Relaxed crystal structures

CaY2Co2Si3O12 (I41/acd), relaxed in r2SCAN+U:
{"group": "I4_1/acd", "origin": 2, "cell": {"a": 12.084, "c": 12.122}, "sites": [["Ca", "8b", 0, 0.25, 0.125], ["Y", "16e", 0.1211, 0, 0.25], ["Co", "16c", 0, 0, 0], ["Si", "8a", 0, 0.25, 0.375], ["Si", "16e", 0.3729, 0, 0.25], ["O", "32g", 0.9598, 0.0508, 0.1594], ["O", "32g", 0.1609, 0.9649, 0.0547], ["O", "32g", 0.0585, 0.1606, 0.9596]]}

CaY2Co2Si3O12 (I41/acd), relaxed in r2SCANh:
{"group": "I4_1/acd", "origin": 2, "cell": {"a": 12.054, "c": 12.077}, "sites": [["Ca", "8b", 0, 0.25, 0.125], ["Y", "16e", 0.1212, 0, 0.25], ["Co", "16c", 0, 0, 0], ["Si", "8a", 0, 0.25, 0.375], ["Si", "16e", 0.3729, 0, 0.25], ["O", "32g", 0.9599, 0.0506, 0.1592], ["O", "32g", 0.1608, 0.9649, 0.0546], ["O", "32g", 0.0581, 0.1604, 0.9597]]}

La2CoHfO6 (P21/c), relaxed in r2SCAN+U:
{"group": "P2_1/n", "cell": {"a": 5.659, "b": 5.8, "c": 8.083, "beta": 89.69}, "sites": [["La", "4e", 0.9878, 0.0479, 0.2486], ["Co", "2c", 0, 0.5, 0], ["Hf", "2b", 0.5, 0, 0], ["O", "4e", 0.0983, 0.4668, 0.2535], ["O", "4e", 0.6992, 0.2915, 0.0544], ["O", "4e", 0.706, 0.2993, 0.4506]]}

BeCo3Al8O16 (P63mc), relaxed in r2SCAN+U:
{"group": "P6_3mc", "cell": {"a": 5.7, "c": 18.348}, "sites": [["Al", "6c", 0.5014, 0.4986, 0], ["Al", "6c", 0.1667, 0.8333, 0.255], ["Al", "2b", "1/3", "2/3", 0.1269], ["Al", "2b", "1/3", "2/3", 0.8438], ["Co", "2a", 0, 0, 0.095], ["Co", "2b", "1/3", "2/3", 0.6602], ["Co", "2a", 0, 0, 0.3956], ["Be", "2b", "1/3", "2/3", 0.3969], ["O", "6c", 0.1869, 0.8131, 0.0588], ["O", "2b", "1/3", "2/3", 0.5541], ["O", "6c", 0.4791, 0.5209, 0.1943], ["O", "2a", 0, 0, 0.2036], ["O", "6c", 0.837, 0.163, 0.3105], ["O", "2b", "1/3", "2/3", 0.3102], ["O", "6c", 0.1867, 0.8133, 0.4413], ["O", "2b", "1/3", "2/3", 0.9417]]}

Ac2CoHfO6 (P21/c), relaxed in r2SCAN+U:
{"group": "P2_1/n", "cell": {"a": 5.791, "b": 5.833, "c": 8.202, "beta": 89.97}, "sites": [["Ac", "4e", 0.9928, 0.0344, 0.2493], ["Co", "2c", 0, 0.5, 0], ["Hf", "2b", 0.5, 0, 0], ["O", "4e", 0.0774, 0.4797, 0.2535], ["O", "4e", 0.7102, 0.2824, 0.043], ["O", "4e", 0.7176, 0.2888, 0.4601]]}

BeCo2Al6O12 (R-3m), relaxed in r2SCAN+U:
{"group": "R-3m", "cell": {"a": 5.687, "c": 41.051}, "sites": [["Al", "9e", 0.5, 0, 0], ["Al", "18h", 0.1665, 0.8335, 0.1093], ["Al", "3b", 0, 0, 0.5], ["Al", "6c", 0, 0, 0.2634], ["Co", "6c", 0, 0, 0.1804], ["Co", "6c", 0, 0, 0.046], ["Be", "6c", 0, 0, 0.3792], ["O", "18h", 0.4798, 0.5202, 0.1366], ["O", "6c", 0, 0, 0.1322], ["O", "18h", 0.8375, 0.1625, 0.0845], ["O", "6c", 0, 0, 0.418], ["O", "18h", 0.1877, 0.8123, 0.0257], ["O", "6c", 0, 0, 0.3068]]}

CoSc2HfO6 (Ibca), relaxed in r2SCAN+U:
{"group": "Ibca", "cell": {"a": 9.799, "b": 9.821, "c": 9.836}, "sites": [["Co", "8b", 0.25, 0.25, 0.25], ["Hf", "8c", 0.9637, 0, 0.25], ["Sc", "8d", 0.25, 0.9647, 0], ["Sc", "8e", 0, 0.25, 0.9642], ["O", "16f", 0.396, 0.1493, 0.3809], ["O", "16f", 0.3818, 0.3948, 0.154], ["O", "16f", 0.1522, 0.3814, 0.3921]]}

MgCo2Al6O12 (I41/amd), relaxed in r2SCAN+U:
{"group": "I4_1/amd", "origin": 2, "cell": {"a": 5.727, "c": 24.3}, "sites": [["Mg", "4b", 0, 0.25, 0.375], ["Co", "8e", 0, 0.25, 0.0415], ["Al", "8d", 0, 0, 0.5], ["Al", "16h", 0, 0.0011, 0.1667], ["O", "16h", 0, 0.9708, 0.0882], ["O", "16h", 0, 0.9727, 0.4212], ["O", "16h", 0, 0.9706, 0.7549]]}

BeCo2Al6O12 (P-3m1), relaxed in r2SCAN+U:
{"group": "P-3m1", "cell": {"a": 5.686, "c": 13.67}, "sites": [["Al", "1a", 0, 0, 0], ["Al", "6i", 0.1681, 0.8319, 0.1706], ["Al", "3f", 0.5, 0, 0.5], ["Al", "2c", 0, 0, 0.3799], ["Co", "2d", "1/3", "2/3", 0.9545], ["Co", "2d", "1/3", "2/3", 0.6891], ["Be", "2d", "1/3", "2/3", 0.3095], ["O", "6i", 0.8541, 0.1459, 0.0918], ["O", "2d", "1/3", "2/3", 0.0974], ["O", "6i", 0.4797, 0.5203, 0.2495], ["O", "2c", 0, 0, 0.2489], ["O", "6i", 0.8278, 0.1722, 0.4236], ["O", "2d", "1/3", "2/3", 0.4278]]}
